Relaxed surfaces of PtReN2 (P-6m2)

Miller indices refer to the conventional cell with roughly a = 2.8 Å, c = 6.4 Å. A slab's termination, or an adsorbate's site, needn't be the most stable one. Unless it was free, the lattice is the bulk crystal's, which may come from another functional.

A (0001) slab with N2Re beyond the crystal's formula (N4PtRe2), relaxed in r2SCAN:
7
Lattice="2.8137 0 0 -1.4069 2.4368 0 0 0 23.4779" pbc="T T F"
N 0 0 7.314
Re 0 1.625 8.465
N 0 0 9.724
Pt 0 0 11.739
N 0 0 13.753
Re 0 1.625 15.013
N 0 0 16.164

A (0001) slab with N2Re2 beyond the crystal's formula (N10Pt4Re6), relaxed in r2SCAN:
20
Lattice="2.8137 0 0 0 4.8735 0 0 0 29.9663" pbc="T T F"
N 0 4.855 7.329
Re 0 1.598 8.465
Re 1.407 4.047 8.495
N 1.407 2.42 9.706
N 0 0.019 9.757
Pt 0 0.019 11.734
Pt 1.407 2.445 11.718
N 0 0.015 13.75
N 1.407 2.454 13.744
Re 0 1.643 14.983
Re 1.407 4.076 14.983
N 0 0.015 16.216
N 1.407 2.454 16.222
Pt 0 0.019 18.233
Pt 1.407 2.445 18.248
N 0 0.019 20.209
N 1.407 2.42 20.26
Re 0 1.598 21.501
Re 1.407 4.047 21.472
N 0 4.855 22.637

A (0001) slab with N4Pt2 beyond the crystal's formula (N8Pt4Re2), relaxed in r2SCAN:
14
Lattice="2.8137 0 0 0 4.8735 0 0 0 25.0273" pbc="T T F"
N 0.928 3.126 7.293
N 0.51 4.195 7.293
Pt 1.336 2.46 9.243
Pt 0.108 4.86 9.246
N 0.003 0.006 11.28
N 1.402 2.415 11.277
Re 1.411 0.806 12.523
Re 2.81 3.243 12.504
N 1.404 2.443 13.747
N 0.005 4.852 13.751
Pt 0.071 0.023 15.785
Pt 1.299 2.423 15.781
N 0.479 0.689 17.734
N 0.897 1.759 17.735
